Relaxed structures: P-62m CaAgP(10-10) on Fm-3m Ar(111)

3 cells of CaAgP(10-10) on 8 of Ar(111), with [1-210] along [10-1]; the film is strained by +4.5% and +1.3% in the plane and −1.8% along its normal. The learned potential PET-MAD placed the film on the substrate, for up to three pairs of terminations. DFT then relaxed up to 6 Å on each side of the interface, with the rest of the substrate held and the rest of the film rigid, and the same atoms of each slab alone.

The interface (36 Ag, 56 Ar, 36 Ca and 36 P atoms), relaxed in r2SCAN+rVV10:
164
Lattice="7.3206 0 0 0 12.6797 0 0 0 57.6" pbc="T T F"
Ar 1.796 3.157 7.047
Ar 5.457 3.157 7.047
Ar 3.626 6.327 7.047
Ar 7.287 6.327 7.047
Ar 1.796 9.497 7.047
Ar 5.457 9.497 7.047
Ar 3.626 12.666 7.047
Ar 7.287 12.666 7.047
Ar 1.788 1.038 10.136
Ar 5.448 1.038 10.136
Ar 3.618 4.208 10.136
Ar 7.278 4.208 10.136
Ar 1.788 7.378 10.136
Ar 5.448 7.378 10.136
Ar 3.618 10.548 10.136
Ar 7.278 10.548 10.136
Ar 0 2.113 13.275
Ar 3.66 2.113 13.275
Ar 1.83 5.283 13.275
Ar 5.49 5.283 13.275
Ar 0 8.453 13.275
Ar 3.66 8.453 13.275
Ar 1.83 11.623 13.275
Ar 5.49 11.623 13.275
Ar 0 0 16.264
Ar 3.66 0 16.264
Ar 1.83 3.17 16.264
Ar 5.49 3.17 16.264
Ar 0 6.34 16.264
Ar 3.66 6.34 16.264
Ar 1.83 9.51 16.264
Ar 5.49 9.51 16.264
Ar 1.83 1.057 19.253
Ar 5.49 1.057 19.253
Ar 0 4.227 19.253
Ar 3.66 4.227 19.253
Ar 1.83 7.396 19.253
Ar 5.49 7.396 19.253
Ar 0 10.566 19.253
Ar 3.66 10.566 19.253
Ar 1.892 11.668 22.218
Ar 0.053 2.165 22.251
Ar 3.756 2.164 22.279
Ar 5.545 11.601 22.265
Ar 1.943 5.346 22.358
Ar 0.042 8.48 22.38
Ar 3.738 8.464 22.417
Ar 5.598 5.313 22.476
Ar 0.041 0.087 25.19
Ar 3.772 0.065 25.182
Ar 1.882 3.149 25.221
Ar 1.89 9.7 25.258
Ar 0.247 6.411 25.519
Ar 5.549 3.192 25.649
Ar 3.932 6.426 25.616
Ar 5.583 9.637 25.654
Ag 7.193 0.075 28.61
Ag 7.198 4.306 28.605
Ag 7.197 8.518 28.609
P 2.337 0.074 28.854
P 2.341 4.301 28.858
P 2.339 8.527 28.86
Ca 4.242 2.188 29.097
Ca 4.24 6.414 29.09
Ca 4.241 10.639 29.098
Ca 0.91 2.19 30.361
Ca 0.912 6.412 30.366
Ca 0.909 10.638 30.361
P 5.854 0.073 30.705
P 5.856 4.3 30.705
P 5.854 8.526 30.706
Ag 3.19 0.075 31.297
Ag 3.194 4.302 31.298
Ag 3.192 8.527 31.299
Ca 5.244 2.188 32.724
Ca 5.244 6.414 32.724
Ca 5.244 10.64 32.724
Ag 0.371 0.073 32.782
P 2.292 2.186 32.824
Ag 0.372 4.299 32.783
P 2.294 6.412 32.828
Ag 0.371 8.528 32.783
P 2.292 10.64 32.824
Ag 3.135 0.072 34.253
Ag 3.135 4.298 34.253
Ag 3.135 8.525 34.253
P 5.904 0.075 34.749
P 5.904 4.301 34.749
P 5.904 8.528 34.749
Ca 0.719 2.184 35.223
Ca 0.719 6.411 35.223
Ca 0.719 10.637 35.223
Ca 4.379 2.182 36.263
Ca 4.379 6.409 36.263
Ca 4.379 10.635 36.263
P 2.243 0.08 36.736
P 2.243 4.306 36.736
P 2.243 8.533 36.736
Ag 6.798 0.075 37.231
Ag 6.798 4.302 37.231
Ag 6.798 8.528 37.231
Ag 4.047 0.076 38.721
Ca 1.579 2.2 38.723
P 5.92 2.189 38.721
Ag 4.047 4.303 38.721
Ca 1.579 6.427 38.723
P 5.92 6.415 38.721
Ag 4.047 8.529 38.721
P 5.92 10.642 38.721
Ca 1.579 10.653 38.723
Ag 6.796 0.072 40.212
Ag 6.796 4.298 40.212
Ag 6.796 8.525 40.212
P 2.243 0.075 40.709
P 2.243 4.301 40.709
P 2.243 8.528 40.709
Ca 4.379 2.184 41.182
Ca 4.379 6.411 41.182
Ca 4.379 10.637 41.182
Ca 0.718 2.182 42.222
Ca 0.718 6.409 42.222
Ca 0.718 10.635 42.222
P 5.904 0.08 42.696
P 5.904 4.306 42.696
P 5.904 8.533 42.696
Ag 3.138 0.075 43.19
Ag 3.138 4.302 43.19
Ag 3.138 8.528 43.19
Ag 0.387 0.076 44.68
P 2.26 2.189 44.68
Ca 5.24 2.2 44.682
Ag 0.387 4.303 44.68
P 2.26 6.415 44.68
Ca 5.24 6.427 44.682
Ag 0.387 8.529 44.68
P 2.26 10.642 44.68
Ca 5.24 10.653 44.682
Ag 3.135 0.072 46.172
Ag 3.135 4.298 46.172
Ag 3.135 8.525 46.172
P 5.907 0.082 46.625
P 5.907 4.308 46.625
P 5.907 8.535 46.625
Ca 0.685 2.191 47.133
Ca 0.685 6.418 47.133
Ca 0.685 10.644 47.133
Ca 4.425 2.191 48.14
Ca 4.425 6.417 48.14
Ca 4.425 10.644 48.14
P 2.244 0.077 48.775
P 2.244 4.304 48.775
P 2.244 8.53 48.775
Ag 6.833 0.078 49.119
Ag 6.833 4.305 49.119
Ag 6.833 8.531 49.119
Ag 4.334 0.074 50.417
Ag 4.334 4.3 50.417
Ag 4.334 8.527 50.417
P 5.956 2.189 50.544
P 5.956 6.416 50.544
P 5.956 10.642 50.544
Ca 1.452 2.189 50.562
Ca 1.452 6.416 50.562
Ca 1.452 10.642 50.562

The strained slab of P-62m CaAgP(10-10) alone (36 Ag, 36 Ca and 36 P atoms), relaxed in r2SCAN+rVV10:
108
Lattice="7.3206 0 0 0 12.6797 0 0 0 35.84" pbc="T T F"
Ag 7.196 0.074 6.938
Ag 7.196 4.301 6.937
Ag 7.196 8.527 6.937
P 2.337 0.074 7.176
P 2.337 4.301 7.176
P 2.337 8.527 7.176
Ca 4.237 2.187 7.414
Ca 4.237 6.414 7.414
Ca 4.237 10.641 7.414
Ca 0.907 2.188 8.68
Ca 0.907 6.414 8.68
Ca 0.907 10.64 8.68
P 5.849 0.073 9.028
P 5.849 4.3 9.028
P 5.849 8.527 9.028
Ag 3.191 0.075 9.616
Ag 3.191 4.302 9.616
Ag 3.191 8.528 9.616
Ca 5.239 2.187 11.04
Ca 5.239 6.414 11.04
Ca 5.239 10.64 11.04
Ag 0.367 0.074 11.098
P 2.287 2.186 11.142
Ag 0.367 4.301 11.098
P 2.287 6.413 11.142
Ag 0.367 8.527 11.098
P 2.287 10.639 11.142
Ag 3.125 0.071 12.565
Ag 3.125 4.298 12.565
Ag 3.125 8.524 12.565
P 5.893 0.074 13.061
P 5.893 4.301 13.061
P 5.893 8.527 13.061
Ca 0.709 2.184 13.535
Ca 0.709 6.41 13.535
Ca 0.709 10.637 13.535
Ca 4.369 2.181 14.574
Ca 4.369 6.408 14.574
Ca 4.369 10.635 14.574
P 2.233 0.079 15.048
P 2.233 4.306 15.048
P 2.233 8.532 15.048
Ag 6.788 0.075 15.542
Ag 6.788 4.301 15.542
Ag 6.788 8.528 15.542
Ag 4.037 0.075 17.032
Ca 1.569 2.199 17.035
P 5.91 2.188 17.032
Ag 4.037 4.302 17.032
Ca 1.569 6.426 17.035
P 5.91 6.415 17.032
Ag 4.037 8.528 17.032
P 5.91 10.641 17.032
Ca 1.569 10.653 17.035
Ag 6.786 0.071 18.524
Ag 6.786 4.298 18.524
Ag 6.786 8.524 18.524
P 2.233 0.074 19.02
P 2.233 4.301 19.02
P 2.233 8.527 19.02
Ca 4.369 2.184 19.494
Ca 4.369 6.41 19.494
Ca 4.369 10.637 19.494
Ca 0.708 2.181 20.533
Ca 0.708 6.408 20.533
Ca 0.708 10.635 20.533
P 5.893 0.079 21.007
P 5.893 4.306 21.007
P 5.893 8.532 21.007
Ag 3.128 0.075 21.501
Ag 3.128 4.301 21.501
Ag 3.128 8.528 21.501
Ag 0.377 0.075 22.992
P 2.249 2.188 22.991
Ca 5.229 2.199 22.994
Ag 0.377 4.302 22.992
P 2.249 6.415 22.991
Ca 5.229 6.426 22.994
Ag 0.377 8.528 22.992
P 2.249 10.641 22.991
Ca 5.229 10.653 22.994
Ag 3.125 0.071 24.483
Ag 3.125 4.298 24.483
Ag 3.125 8.524 24.483
P 5.896 0.081 24.937
P 5.896 4.308 24.937
P 5.896 8.534 24.937
Ca 0.675 2.19 25.444
Ca 0.675 6.417 25.444
Ca 0.675 10.643 25.444
Ca 4.415 2.19 26.452
Ca 4.415 6.417 26.452
Ca 4.415 10.643 26.452
P 2.234 0.076 27.086
P 2.234 4.303 27.086
P 2.234 8.53 27.086
Ag 6.823 0.077 27.431
Ag 6.823 4.304 27.431
Ag 6.823 8.53 27.431
Ag 4.323 0.073 28.728
Ag 4.323 4.3 28.728
Ag 4.323 8.526 28.728
Ca 1.442 2.189 28.873
P 5.946 2.189 28.855
Ca 1.442 6.415 28.873
P 5.946 6.415 28.855
Ca 1.442 10.642 28.873
P 5.946 10.642 28.855

The interface (36 Ag, 56 Ar, 36 Ca and 36 P atoms), relaxed in r2SCAN+rVV10:
164
Lattice="7.3206 0 0 0 12.6797 0 0 0 57.6" pbc="T T F"
Ar 1.796 3.157 6.765
Ar 5.457 3.157 6.765
Ar 3.626 6.327 6.765
Ar 7.287 6.327 6.765
Ar 1.796 9.497 6.765
Ar 5.457 9.497 6.765
Ar 3.626 12.666 6.765
Ar 7.287 12.666 6.765
Ar 1.788 1.038 9.854
Ar 5.448 1.038 9.854
Ar 3.618 4.208 9.854
Ar 7.278 4.208 9.854
Ar 1.788 7.378 9.854
Ar 5.448 7.378 9.854
Ar 3.618 10.548 9.854
Ar 7.278 10.548 9.854
Ar 0 2.113 12.993
Ar 3.66 2.113 12.993
Ar 1.83 5.283 12.993
Ar 5.49 5.283 12.993
Ar 0 8.453 12.993
Ar 3.66 8.453 12.993
Ar 1.83 11.623 12.993
Ar 5.49 11.623 12.993
Ar 0 0 15.982
Ar 3.66 0 15.982
Ar 1.83 3.17 15.982
Ar 5.49 3.17 15.982
Ar 0 6.34 15.982
Ar 3.66 6.34 15.982
Ar 1.83 9.51 15.982
Ar 5.49 9.51 15.982
Ar 1.83 1.057 18.971
Ar 5.49 1.057 18.971
Ar 0 4.227 18.971
Ar 3.66 4.227 18.971
Ar 1.83 7.396 18.971
Ar 5.49 7.396 18.971
Ar 0 10.566 18.971
Ar 3.66 10.566 18.971
Ar 1.791 5.229 21.931
Ar 3.62 8.544 21.943
Ar 3.688 2.078 21.973
Ar 5.497 5.296 21.955
Ar 5.54 11.573 22.003
Ar 0.032 2.033 22.051
Ar 0.036 8.358 22.393
Ar 1.767 11.605 22.79
Ar 3.548 6.406 24.758
Ar 5.645 3.384 24.944
Ar 1.926 3.293 24.98
Ar 4.162 0.262 25.058
Ar 5.26 9.508 25.078
Ar 1.472 9.493 25.796
Ar 7.293 6.303 25.852
Ar 0.39 0.331 26.093
Ca 5.247 0.72 28.196
Ca 5.243 4.947 28.184
Ca 5.252 9.18 28.211
P 3.504 2.833 28.632
P 3.514 7.065 28.643
P 3.516 11.289 28.654
Ag 0.958 2.844 29.272
Ag 0.971 7.074 29.29
Ag 0.967 11.272 29.301
P 7.083 0.725 30.463
P 7.08 4.947 30.451
P 7.088 9.172 30.465
Ca 2.771 0.726 30.563
Ag 5.24 2.837 30.604
Ca 2.773 4.947 30.56
Ag 5.246 7.053 30.609
Ca 2.783 9.174 30.574
Ag 5.246 11.301 30.618
Ag 0.604 2.832 32.114
Ag 0.606 7.059 32.119
Ag 0.605 11.289 32.124
P 3.419 2.835 32.605
P 3.421 7.059 32.607
P 3.421 11.289 32.61
Ca 5.555 0.726 33.033
Ca 5.556 4.947 33.03
Ca 5.557 9.176 33.033
Ca 1.911 0.717 34.095
Ca 1.911 4.943 34.095
Ca 1.911 9.17 34.095
P 7.097 2.841 34.569
P 7.097 7.067 34.569
P 7.097 11.294 34.569
Ag 4.331 2.837 35.063
Ag 4.331 7.063 35.063
Ag 4.331 11.29 35.063
P 3.453 0.723 36.553
Ca 6.433 0.735 36.556
Ag 1.58 2.837 36.553
P 3.453 4.95 36.553
Ca 6.433 4.961 36.556
Ag 1.58 7.064 36.553
P 3.453 9.176 36.553
Ca 6.433 9.188 36.556
Ag 1.58 11.29 36.553
Ag 4.328 2.833 38.045
Ag 4.328 7.06 38.045
Ag 4.328 11.286 38.045
P 7.096 2.836 38.541
P 7.096 7.063 38.541
P 7.096 11.289 38.541
Ca 1.912 0.719 39.015
Ca 1.912 4.946 39.015
Ca 1.912 9.172 39.015
Ca 5.572 0.717 40.055
Ca 5.572 4.943 40.055
Ca 5.572 9.17 40.055
P 3.436 2.841 40.528
P 3.436 7.067 40.528
P 3.436 11.294 40.528
Ag 0.671 2.837 41.022
Ag 0.671 7.063 41.022
Ag 0.671 11.29 41.022
Ca 2.772 0.735 42.515
P 7.113 0.723 42.513
Ag 5.24 2.837 42.513
P 7.113 4.95 42.513
Ca 2.772 4.961 42.515
Ag 5.24 7.064 42.513
Ca 2.772 9.188 42.515
P 7.113 9.176 42.513
Ag 5.24 11.29 42.513
Ag 0.668 2.833 44.004
Ag 0.668 7.06 44.004
Ag 0.668 11.286 44.004
P 3.436 2.836 44.5
P 3.436 7.063 44.5
P 3.436 11.289 44.5
Ca 5.572 0.719 44.974
Ca 5.572 4.946 44.974
Ca 5.572 9.172 44.974
Ca 1.911 0.717 46.014
Ca 1.911 4.943 46.014
Ca 1.911 9.17 46.014
P 7.1 2.833 46.447
P 7.1 7.06 46.447
P 7.1 11.286 46.447
Ag 4.301 2.831 46.944
Ag 4.301 7.057 46.944
Ag 4.301 11.284 46.944
Ag 1.608 2.825 48.425
Ag 1.608 7.052 48.425
Ag 1.608 11.278 48.425
Ca 6.465 0.719 48.481
Ca 6.465 4.945 48.481
Ca 6.465 9.172 48.481
P 3.445 0.721 48.579
P 3.445 4.947 48.579
P 3.445 9.174 48.579
Ag 4.661 2.829 49.784
Ag 4.661 7.055 49.784
Ag 4.661 11.282 49.784
P 7.182 2.831 50.405
P 7.182 7.058 50.405
P 7.182 11.285 50.405
Ca 1.599 0.717 50.849
Ca 1.599 4.943 50.849
Ca 1.599 9.17 50.849

The strained slab of P-62m CaAgP(10-10) alone (36 Ag, 36 Ca and 36 P atoms), relaxed in r2SCAN+rVV10:
108
Lattice="7.3206 0 0 0 12.6797 0 0 0 35.84" pbc="T T F"
Ca 5.227 0.723 6.588
Ca 5.227 4.949 6.588
Ca 5.228 9.175 6.589
P 3.498 2.835 7.042
P 3.499 7.062 7.042
P 3.5 11.288 7.043
Ag 0.951 2.833 7.677
Ag 0.953 7.066 7.677
Ag 0.953 11.287 7.677
P 7.069 0.721 8.85
P 7.069 4.949 8.85
P 7.069 9.175 8.85
Ca 2.758 0.722 8.958
Ag 5.232 2.838 9.007
Ca 2.757 4.948 8.957
Ag 5.231 7.062 9.008
Ca 2.76 9.175 8.959
Ag 5.232 11.292 9.008
Ag 0.588 2.833 10.506
Ag 0.587 7.059 10.506
Ag 0.588 11.284 10.506
P 3.402 2.834 10.996
P 3.402 7.06 10.997
P 3.402 11.287 10.997
Ca 5.539 0.723 11.419
Ca 5.539 4.949 11.419
Ca 5.539 9.176 11.419
Ca 1.889 0.716 12.48
Ca 1.889 4.942 12.48
Ca 1.889 9.169 12.48
P 7.074 2.84 12.954
P 7.074 7.067 12.954
P 7.074 11.293 12.954
Ag 4.308 2.836 13.448
Ag 4.308 7.062 13.448
Ag 4.308 11.289 13.448
P 3.43 0.722 14.938
Ca 6.41 0.734 14.941
Ag 1.557 2.836 14.938
P 3.43 4.949 14.938
Ca 6.41 4.96 14.941
Ag 1.557 7.063 14.938
P 3.43 9.175 14.938
Ca 6.41 9.187 14.941
Ag 1.557 11.289 14.938
Ag 4.305 2.832 16.43
Ag 4.305 7.059 16.43
Ag 4.305 11.285 16.43
P 7.074 2.835 16.926
P 7.074 7.062 16.926
P 7.074 11.288 16.926
Ca 1.889 0.718 17.4
Ca 1.889 4.945 17.4
Ca 1.889 9.171 17.4
Ca 5.549 0.716 18.439
Ca 5.549 4.942 18.439
Ca 5.549 9.169 18.439
P 3.413 2.84 18.913
P 3.413 7.067 18.913
P 3.413 11.293 18.913
Ag 0.648 2.836 19.407
Ag 0.648 7.062 19.407
Ag 0.648 11.289 19.407
Ca 2.749 0.734 20.9
P 7.09 0.722 20.898
Ag 5.217 2.836 20.898
P 7.09 4.949 20.898
Ca 2.749 4.96 20.9
Ag 5.217 7.063 20.898
Ca 2.749 9.187 20.9
P 7.09 9.175 20.898
Ag 5.217 11.289 20.898
Ag 0.645 2.832 22.389
Ag 0.645 7.059 22.389
Ag 0.645 11.285 22.389
P 3.413 2.835 22.885
P 3.413 7.062 22.885
P 3.413 11.288 22.885
Ca 5.549 0.718 23.359
Ca 5.549 4.945 23.359
Ca 5.549 9.171 23.359
Ca 1.889 0.716 24.399
Ca 1.889 4.942 24.399
Ca 1.889 9.169 24.399
P 7.077 2.833 24.832
P 7.077 7.059 24.832
P 7.077 11.286 24.832
Ag 4.278 2.83 25.328
Ag 4.278 7.057 25.328
Ag 4.278 11.283 25.328
Ag 1.585 2.824 26.81
Ag 1.585 7.051 26.81
Ag 1.585 11.277 26.81
Ca 6.442 0.718 26.866
Ca 6.442 4.945 26.866
Ca 6.442 9.171 26.866
P 3.422 0.72 26.964
P 3.422 4.947 26.964
P 3.422 9.173 26.964
Ag 4.638 2.828 28.168
Ag 4.638 7.054 28.168
Ag 4.638 11.281 28.168
P 7.159 2.831 28.79
P 7.159 7.057 28.79
P 7.159 11.284 28.79
Ca 1.576 0.716 29.233
Ca 1.576 4.942 29.233
Ca 1.576 9.169 29.233

The interface (36 Ag, 56 Ar, 36 Ca and 36 P atoms), relaxed in r2SCAN+rVV10:
164
Lattice="7.3206 0 0 0 12.6797 0 0 0 57.6" pbc="T T F"
Ar 1.796 3.157 6.976
Ar 5.457 3.157 6.976
Ar 3.626 6.327 6.976
Ar 7.287 6.327 6.976
Ar 1.796 9.497 6.976
Ar 5.457 9.497 6.976
Ar 3.626 12.666 6.976
Ar 7.287 12.666 6.976
Ar 1.788 1.038 10.064
Ar 5.448 1.038 10.064
Ar 3.618 4.208 10.064
Ar 7.278 4.208 10.064
Ar 1.788 7.378 10.064
Ar 5.448 7.378 10.064
Ar 3.618 10.548 10.064
Ar 7.278 10.548 10.064
Ar 0 2.113 13.204
Ar 3.66 2.113 13.204
Ar 1.83 5.283 13.204
Ar 5.49 5.283 13.204
Ar 0 8.453 13.204
Ar 3.66 8.453 13.204
Ar 1.83 11.623 13.204
Ar 5.49 11.623 13.204
Ar 0 0 16.193
Ar 3.66 0 16.193
Ar 1.83 3.17 16.193
Ar 5.49 3.17 16.193
Ar 0 6.34 16.193
Ar 3.66 6.34 16.193
Ar 1.83 9.51 16.193
Ar 5.49 9.51 16.193
Ar 1.83 1.057 19.181
Ar 5.49 1.057 19.181
Ar 0 4.227 19.181
Ar 3.66 4.227 19.181
Ar 1.83 7.396 19.181
Ar 5.49 7.396 19.181
Ar 0 10.566 19.181
Ar 3.66 10.566 19.181
Ar 0.006 8.489 22.124
Ar 3.729 8.407 22.245
Ar 1.841 11.697 22.154
Ar 0.046 2.155 22.257
Ar 1.854 5.31 22.282
Ar 5.481 5.258 22.273
Ar 3.727 2.083 22.42
Ar 5.451 11.586 22.352
Ar 1.821 9.603 24.97
Ar 7.252 6.565 25.145
Ar 7.311 0.021 25.194
Ar 1.937 3.32 25.349
Ar 5.63 3.273 25.415
Ar 3.657 6.461 25.585
Ar 3.642 0.12 25.715
Ar 5.332 9.64 25.73
Ca 3.758 1.323 28.685
Ca 3.76 5.55 28.681
P 0.963 9.78 28.738
Ca 3.773 9.781 28.682
P 0.954 1.329 28.755
P 0.957 5.546 28.75
Ag 6.648 3.44 28.872
Ag 6.66 7.659 28.87
Ag 6.655 11.895 28.871
Ag 1.815 3.438 30.163
Ag 1.821 7.668 30.156
Ag 1.818 11.89 30.159
P 4.507 3.439 30.493
P 4.512 7.666 30.482
P 4.51 11.892 30.492
Ca 6.695 1.326 31.122
Ca 6.697 5.551 31.12
Ca 6.701 9.778 31.114
Ca 2.959 1.326 32.127
Ca 2.961 5.552 32.125
Ca 2.962 9.779 32.125
P 0.851 3.438 32.659
P 0.853 7.664 32.655
P 0.852 11.889 32.656
Ag 5.403 3.439 33.105
Ag 5.405 7.667 33.104
Ag 5.405 11.89 33.105
Ca 0.187 1.319 34.601
P 4.528 1.331 34.599
Ag 2.655 3.443 34.599
Ca 0.187 5.546 34.601
P 4.528 5.557 34.599
Ag 2.655 7.67 34.599
Ca 0.187 9.772 34.601
P 4.528 9.784 34.599
Ag 2.655 11.896 34.599
Ag 5.403 3.447 36.09
Ag 5.403 7.674 36.09
Ag 5.403 11.9 36.09
P 0.851 3.444 36.586
P 0.851 7.671 36.586
P 0.851 11.898 36.586
Ca 2.987 1.335 37.06
Ca 2.987 5.561 37.06
Ca 2.987 9.788 37.06
Ca 6.647 1.337 38.1
Ca 6.647 5.564 38.1
Ca 6.647 9.79 38.1
P 4.511 3.439 38.573
P 4.511 7.666 38.573
P 4.511 11.893 38.573
Ag 1.746 3.444 39.068
Ag 1.746 7.67 39.068
Ag 1.746 11.897 39.068
P 0.867 1.331 40.558
Ca 3.847 1.319 40.56
Ag 6.315 3.443 40.558
Ca 3.847 5.546 40.56
P 0.867 5.557 40.558
Ag 6.315 7.67 40.558
P 0.867 9.784 40.558
Ca 3.847 9.772 40.56
Ag 6.315 11.896 40.558
Ag 1.743 3.447 42.049
Ag 1.743 7.674 42.049
Ag 1.743 11.9 42.049
P 4.511 3.444 42.545
P 4.511 7.671 42.545
P 4.511 11.898 42.545
Ca 6.647 1.335 43.019
Ca 6.647 5.561 43.019
Ca 6.647 9.788 43.019
Ca 2.986 1.337 44.059
Ca 2.986 5.564 44.059
Ca 2.986 9.79 44.059
P 0.851 3.439 44.533
P 0.851 7.666 44.533
P 0.851 11.893 44.533
Ag 5.406 3.444 45.027
Ag 5.406 7.67 45.027
Ag 5.406 11.897 45.027
P 4.565 1.33 46.427
P 4.565 5.557 46.427
P 4.565 9.784 46.427
Ca 0.191 1.33 46.544
Ag 2.647 3.448 46.503
Ca 0.191 5.556 46.544
Ag 2.647 7.675 46.503
Ca 0.191 9.783 46.544
Ag 2.647 11.902 46.503
Ag 5.434 3.448 47.957
Ag 5.434 7.674 47.957
Ag 5.434 11.901 47.957
P 0.802 3.443 48.544
P 0.802 7.669 48.544
P 0.802 11.896 48.544
Ca 3.194 1.331 48.896
Ca 3.194 5.557 48.896
Ca 3.194 9.784 48.896
Ca 6.523 1.335 50.15
Ca 6.523 5.561 50.15
Ca 6.523 9.788 50.15
P 4.646 3.447 50.423
P 4.646 7.673 50.423
P 4.646 11.9 50.423
Ag 2.185 3.444 50.627
Ag 2.185 7.67 50.627
Ag 2.185 11.897 50.627

The strained slab of P-62m CaAgP(10-10) alone (36 Ag, 36 Ca and 36 P atoms), relaxed in r2SCAN+rVV10:
108
Lattice="7.3206 0 0 0 12.6797 0 0 0 35.84" pbc="T T F"
Ca 3.759 1.326 6.941
Ca 3.759 5.553 6.941
Ca 3.759 9.78 6.941
P 0.953 1.327 6.993
P 0.953 5.553 6.993
P 0.953 9.78 6.993
Ag 6.647 3.441 7.119
Ag 6.647 7.668 7.119
Ag 6.647 11.894 7.119
Ag 1.808 3.44 8.409
Ag 1.808 7.666 8.409
Ag 1.808 11.893 8.409
P 4.508 3.439 8.746
P 4.508 7.666 8.746
P 4.508 11.893 8.746
Ca 6.7 1.326 9.367
Ca 6.7 5.553 9.367
Ca 6.7 9.78 9.367
Ca 2.966 1.327 10.376
Ca 2.966 5.553 10.376
Ca 2.966 9.78 10.376
P 0.856 3.438 10.906
P 0.856 7.664 10.906
P 0.856 11.891 10.906
Ag 5.412 3.44 11.353
Ag 5.412 7.667 11.353
Ag 5.412 11.893 11.353
Ca 0.201 1.319 12.847
P 4.541 1.331 12.844
Ag 2.669 3.443 12.844
Ca 0.201 5.546 12.847
P 4.541 5.557 12.844
Ag 2.669 7.67 12.844
Ca 0.201 9.772 12.847
P 4.541 9.784 12.844
Ag 2.669 11.896 12.844
Ag 5.417 3.447 14.336
Ag 5.417 7.674 14.336
Ag 5.417 11.9 14.336
P 0.865 3.444 14.832
P 0.865 7.671 14.832
P 0.865 11.897 14.832
Ca 3.001 1.335 15.306
Ca 3.001 5.561 15.306
Ca 3.001 9.788 15.306
Ca 6.661 1.337 16.345
Ca 6.661 5.564 16.345
Ca 6.661 9.79 16.345
P 4.525 3.439 16.819
P 4.525 7.666 16.819
P 4.525 11.892 16.819
Ag 1.759 3.444 17.313
Ag 1.759 7.67 17.313
Ag 1.759 11.897 17.313
P 0.881 1.331 18.803
Ca 3.861 1.319 18.806
Ag 6.329 3.443 18.804
Ca 3.861 5.546 18.806
P 0.881 5.557 18.803
Ag 6.329 7.67 18.804
P 0.881 9.784 18.803
Ca 3.861 9.772 18.806
Ag 6.329 11.896 18.804
Ag 1.757 3.447 20.295
Ag 1.757 7.674 20.295
Ag 1.757 11.9 20.295
P 4.525 3.444 20.791
P 4.525 7.671 20.791
P 4.525 11.897 20.791
Ca 6.661 1.335 21.265
Ca 6.661 5.561 21.265
Ca 6.661 9.788 21.265
Ca 3 1.337 22.305
Ca 3 5.564 22.305
Ca 3 9.79 22.305
P 0.865 3.439 22.778
P 0.865 7.666 22.778
P 0.865 11.892 22.778
Ag 5.42 3.444 23.273
Ag 5.42 7.67 23.273
Ag 5.42 11.897 23.273
P 4.579 1.33 24.673
Ag 2.661 3.448 24.749
P 4.579 5.557 24.673
Ag 2.661 7.675 24.749
P 4.579 9.783 24.673
Ag 2.661 11.901 24.749
Ca 0.205 1.329 24.79
Ca 0.205 5.556 24.79
Ca 0.205 9.783 24.79
Ag 5.447 3.447 26.203
Ag 5.447 7.674 26.203
Ag 5.447 11.901 26.203
P 0.815 3.442 26.79
P 0.815 7.669 26.79
P 0.815 11.896 26.79
Ca 3.208 1.331 27.142
Ca 3.208 5.557 27.142
Ca 3.208 9.784 27.142
Ca 6.536 1.334 28.395
Ca 6.536 5.561 28.395
Ca 6.536 9.788 28.395
P 4.659 3.447 28.669
P 4.659 7.673 28.669
P 4.659 11.9 28.669
Ag 2.198 3.444 28.873
Ag 2.198 7.67 28.873
Ag 2.198 11.897 28.873
